Relaxed structures: Fm-3m TiN(100) on P3121 BaZnO2(01-12)

8 cells of TiN(100) on 1 of BaZnO2(01-12), with [011] along [2-1-10]; the film is strained by +1.6% and −2.1% in the plane and +0.3% along its normal. The learned potential PET-MAD placed the film on the substrate, for up to three pairs of terminations. DFT then relaxed up to 6 Å on each side of the interface, with the rest of the substrate held and the rest of the film rigid, and the same atoms of each slab alone.

The interface (21 Ba, 48 N, 42 O, 48 Ti and 21 Zn atoms), relaxed in r2SCAN+rVV10:
180
Lattice="5.8628 0 0 0 12.1664 0 0 0 44.8" pbc="T T F"
O 5.494 4.646 6.832
O 2.184 8.601 7.153
Ba 0.951 2.705 7.62
Ba 0.938 6.504 7.731
O 4.271 2.102 7.921
Zn 3.776 8.876 7.912
Zn 4.161 4.153 7.998
Ba 0.9 10.531 7.962
Zn 3.622 0.426 8.146
O 4.136 10.837 8.115
O 2.493 4.559 8.819
O 5.131 8.227 8.999
O 1.939 0.644 9.202
O 5.36 4.191 9.839
Zn 1.229 4.691 10.395
O 1.283 10.137 10.533
Ba 3.809 2.365 10.639
Ba 3.975 6.27 10.626
Zn 0.51 8.388 10.602
O 1.332 6.688 10.738
Ba 3.903 10.457 10.759
Zn 1.193 12.135 10.832
O 5.353 0.359 11.601
O 2.119 3.97 11.937
O 5.044 8.648 12.135
O 2.423 0.03 12.47
Zn 4.147 0.458 13.192
O 4.259 5.894 13.285
Zn 3.432 4.169 13.419
Ba 1.014 6.25 13.384
Ba 0.904 10.252 13.419
Ba 1.014 2.089 13.454
O 4.259 2.444 13.553
Zn 4.147 7.881 13.646
O 2.423 8.308 14.368
O 5.044 11.857 14.703
O 2.112 4.41 14.932
O 5.354 7.959 15.266
Zn 1.215 8.387 15.988
O 1.328 1.656 16.082
Ba 3.945 2.012 16.181
Ba 3.836 6.015 16.215
Zn 0.501 12.098 16.215
Ba 3.945 10.017 16.25
O 1.328 10.373 16.349
Zn 1.215 3.643 16.443
O 5.354 4.071 17.165
O 2.112 7.619 17.499
O 5.044 0.172 17.728
O 2.423 3.721 18.063
Zn 4.147 4.149 18.785
O 4.259 9.585 18.878
Ba 0.904 1.777 19.012
Ba 1.014 5.78 19.047
Zn 3.432 7.86 19.012
Ba 1.014 9.941 18.977
O 4.259 6.135 19.146
Zn 4.147 11.572 19.239
O 2.423 11.999 19.961
O 5.044 3.382 20.296
O 2.114 8.113 20.488
O 5.399 11.649 20.873
Zn 1.264 12.072 21.626
O 1.286 5.381 21.659
Ba 3.795 9.755 21.738
Zn 0.491 3.62 21.768
Ba 3.953 5.732 21.805
Ba 3.978 1.568 21.936
O 1.348 1.902 21.92
Zn 1.179 7.379 21.976
O 5.364 7.959 22.699
O 4.988 3.747 23.231
O 2.178 11.367 23.25
O 2.437 7.519 23.536
Ba 0.936 5.388 24.441
Zn 4.082 7.964 24.357
Ba 1.062 1.496 24.517
O 4.343 1.072 24.567
Ba 1.01 9.397 24.559
Zn 3.758 11.51 24.785
Zn 4.321 3.2 25.054
O 4.372 9.777 25.089
O 2.337 3.538 25.401
O 5.058 6.812 25.462
Ti 2.195 3.664 27.265
Ti 5.065 6.755 27.284
N 0.711 5.22 27.437
N 0.698 8.29 27.433
N 0.678 11.307 27.368
N 3.588 11.326 27.446
N 0.705 2.153 27.463
Ti 5.12 3.701 27.538
N 3.614 5.234 27.52
N 3.581 8.261 27.514
Ti 5.012 9.775 27.517
Ti 5.059 0.65 27.608
N 3.612 2.147 27.551
Ti 2.155 0.666 27.676
Ti 2.162 6.739 27.655
Ti 2.147 9.805 27.675
N 2.146 0.66 29.618
N 5.082 0.667 29.588
Ti 0.697 2.219 29.627
Ti 3.62 2.225 29.633
N 2.156 3.71 29.571
N 5.091 3.702 29.587
Ti 0.68 5.207 29.617
Ti 3.634 5.201 29.616
N 2.147 6.739 29.601
N 5.086 6.731 29.567
Ti 3.645 8.244 29.633
Ti 0.646 8.259 29.612
N 2.14 9.778 29.614
N 5.074 9.781 29.571
Ti 0.655 11.292 29.617
Ti 3.624 11.296 29.635
Ti 2.147 0.667 31.703
Ti 5.084 0.655 31.679
N 0.687 2.183 31.743
N 3.616 2.182 31.748
Ti 2.153 3.698 31.721
Ti 5.085 3.703 31.69
N 0.686 5.219 31.736
N 3.619 5.221 31.74
Ti 2.149 6.734 31.685
Ti 5.085 6.744 31.714
N 0.682 8.256 31.735
N 3.616 8.257 31.742
Ti 2.146 9.783 31.687
Ti 5.079 9.773 31.678
N 0.683 11.303 31.737
N 3.614 11.304 31.741
N 2.152 0.656 33.821
N 5.084 0.656 33.821
Ti 0.685 2.178 33.85
Ti 3.616 2.178 33.85
N 2.152 3.698 33.821
N 5.084 3.698 33.821
Ti 0.685 5.22 33.85
Ti 3.616 5.22 33.85
N 2.152 6.739 33.821
N 5.084 6.739 33.821
Ti 0.685 8.261 33.85
Ti 3.616 8.261 33.85
N 2.152 9.781 33.821
N 5.084 9.781 33.821
Ti 0.685 11.303 33.85
Ti 3.616 11.303 33.85
Ti 2.151 0.655 35.931
Ti 5.082 0.655 35.931
Ti 2.151 3.697 35.931
Ti 5.082 3.697 35.931
Ti 2.151 6.739 35.931
Ti 5.082 6.739 35.931
Ti 2.151 9.78 35.931
Ti 5.082 9.78 35.931
N 0.687 2.176 35.951
N 3.618 2.176 35.951
N 0.687 5.218 35.951
N 3.618 5.218 35.951
N 0.687 8.26 35.951
N 3.618 8.26 35.951
N 0.687 11.301 35.951
N 3.618 11.301 35.951
Ti 0.687 2.176 37.934
Ti 3.618 2.176 37.934
Ti 0.687 5.217 37.934
Ti 3.618 5.217 37.934
Ti 0.687 8.259 37.934
Ti 3.618 8.259 37.934
Ti 0.687 11.3 37.934
Ti 3.618 11.3 37.934
N 2.154 0.657 38.118
N 5.085 0.657 38.118
N 2.154 3.699 38.118
N 5.085 3.699 38.118
N 2.154 6.74 38.118
N 5.085 6.74 38.118
N 2.154 9.782 38.118
N 5.085 9.782 38.118

The slab of P3121 BaZnO2(01-12) alone (21 Ba, 42 O and 21 Zn atoms), relaxed in r2SCAN+rVV10:
84
Lattice="5.8628 0 0 0 12.1664 0 0 0 32" pbc="T T F"
O 5.494 4.646 6.619
O 2.184 8.601 6.94
Ba 0.951 2.705 7.407
Ba 0.938 6.504 7.518
O 4.271 2.102 7.708
Zn 3.776 8.876 7.699
Ba 0.9 10.531 7.749
Zn 4.161 4.153 7.785
Zn 3.622 0.426 7.933
O 4.136 10.837 7.902
O 2.493 4.559 8.606
O 5.131 8.227 8.786
O 1.939 0.644 8.989
O 5.36 4.191 9.626
Zn 1.229 4.691 10.182
O 1.283 10.137 10.32
Ba 3.809 2.365 10.425
Ba 3.975 6.27 10.413
Zn 0.51 8.388 10.389
O 1.332 6.688 10.525
Ba 3.903 10.457 10.546
Zn 1.193 12.135 10.619
O 5.353 0.359 11.388
O 2.119 3.97 11.724
O 5.044 8.648 11.922
O 2.423 0.03 12.256
Zn 4.147 0.458 12.979
O 4.259 5.894 13.072
Ba 1.014 2.089 13.241
Zn 3.432 4.169 13.206
Ba 1.014 6.25 13.171
Ba 0.904 10.252 13.206
O 4.259 2.444 13.339
Zn 4.147 7.881 13.433
O 2.423 8.308 14.155
O 5.044 11.857 14.49
O 2.112 4.41 14.719
O 5.354 7.959 15.053
Zn 1.215 8.387 15.775
O 1.328 1.656 15.869
Ba 3.945 2.012 15.967
Ba 3.836 6.015 16.002
Ba 3.945 10.017 16.037
Zn 0.501 12.098 16.002
O 1.328 10.373 16.136
Zn 1.215 3.643 16.23
O 5.354 4.071 16.952
O 2.112 7.619 17.286
O 5.044 0.172 17.515
O 2.423 3.721 17.849
Zn 4.147 4.149 18.572
O 4.259 9.585 18.665
Ba 0.904 1.777 18.799
Ba 1.014 5.78 18.834
Zn 3.432 7.86 18.799
Ba 1.014 9.941 18.764
O 4.259 6.135 18.933
Zn 4.147 11.572 19.026
O 2.423 11.999 19.748
O 5.044 3.382 20.083
O 2.115 8.062 20.28
O 5.35 11.666 20.627
Zn 1.194 12.06 21.387
Ba 3.905 1.566 21.461
O 1.324 5.353 21.48
Zn 0.511 3.644 21.61
Ba 3.961 5.75 21.582
Ba 3.798 9.667 21.573
O 1.285 1.896 21.691
Zn 1.211 7.356 21.818
O 5.333 7.818 22.38
O 1.963 11.389 23.019
O 5.124 3.809 23.211
O 2.468 7.499 23.403
O 4.131 1.21 24.103
Zn 3.638 11.611 24.082
Zn 4.159 7.88 24.207
Ba 0.9 1.495 24.251
Zn 3.773 3.169 24.309
O 4.294 9.936 24.292
Ba 0.943 5.537 24.459
Ba 0.96 9.333 24.607
O 2.172 3.423 25.066
O 5.494 7.384 25.378

The strained slab of Fm-3m TiN(100) alone (48 N and 48 Ti atoms), relaxed in r2SCAN+rVV10:
96
Lattice="5.8628 0 0 0 12.1664 0 0 0 24" pbc="T T F"
N 0.381 2.232 6.676
N 3.313 2.232 6.676
N 0.381 5.274 6.676
N 3.313 5.274 6.676
N 0.382 8.315 6.676
N 3.313 8.316 6.676
N 0.381 11.357 6.676
N 3.313 11.357 6.676
Ti 1.847 0.712 6.847
Ti 4.779 0.711 6.847
Ti 1.847 3.753 6.847
Ti 4.778 3.753 6.847
Ti 1.847 6.795 6.847
Ti 4.778 6.794 6.847
Ti 1.847 9.837 6.847
Ti 4.778 9.836 6.847
N 1.847 0.712 8.822
N 4.778 0.712 8.822
N 1.847 3.753 8.822
N 4.778 3.753 8.822
N 1.847 6.795 8.822
N 4.778 6.795 8.822
N 1.847 9.836 8.822
N 4.778 9.836 8.822
Ti 0.381 2.232 8.86
Ti 3.313 2.232 8.86
Ti 0.381 5.274 8.86
Ti 3.313 5.274 8.86
Ti 0.381 8.316 8.86
Ti 3.313 8.316 8.86
Ti 0.381 11.357 8.86
Ti 3.313 11.357 8.86
Ti 1.847 0.712 10.914
Ti 4.779 0.712 10.914
Ti 1.847 3.753 10.914
Ti 4.779 3.753 10.914
Ti 1.847 6.795 10.914
Ti 4.779 6.795 10.914
Ti 1.847 9.837 10.914
Ti 4.779 9.836 10.914
N 0.382 2.232 10.971
N 3.313 2.232 10.971
N 0.381 5.274 10.971
N 3.313 5.274 10.971
N 0.382 8.316 10.971
N 3.313 8.315 10.971
N 0.381 11.357 10.971
N 3.313 11.357 10.971
N 1.848 0.711 13.045
N 4.78 0.711 13.045
N 1.848 3.753 13.045
N 4.78 3.753 13.045
N 1.848 6.794 13.045
N 4.78 6.794 13.045
N 1.848 9.836 13.045
N 4.78 9.836 13.045
Ti 0.381 2.233 13.074
Ti 3.312 2.233 13.074
Ti 0.381 5.275 13.074
Ti 3.312 5.275 13.074
Ti 0.381 8.316 13.074
Ti 3.312 8.316 13.074
Ti 0.381 11.358 13.074
Ti 3.312 11.358 13.074
Ti 1.847 0.711 15.156
Ti 4.778 0.711 15.156
N 0.383 2.232 15.176
N 3.314 2.232 15.176
Ti 1.847 3.752 15.156
Ti 4.778 3.752 15.156
N 0.383 5.273 15.176
N 3.314 5.273 15.176
Ti 1.847 6.794 15.156
Ti 4.778 6.794 15.156
N 0.383 8.315 15.176
N 3.314 8.315 15.176
Ti 1.847 9.835 15.156
Ti 4.778 9.835 15.156
N 0.383 11.356 15.176
N 3.314 11.356 15.176
Ti 0.383 2.231 17.159
Ti 3.314 2.231 17.159
Ti 0.383 5.272 17.159
Ti 3.314 5.272 17.159
Ti 0.383 8.314 17.159
Ti 3.314 8.314 17.159
Ti 0.383 11.356 17.159
Ti 3.314 11.356 17.159
N 1.85 0.712 17.342
N 4.781 0.712 17.342
N 1.85 3.754 17.342
N 4.781 3.754 17.342
N 1.85 6.795 17.342
N 4.781 6.795 17.342
N 1.85 9.837 17.342
N 4.781 9.837 17.342
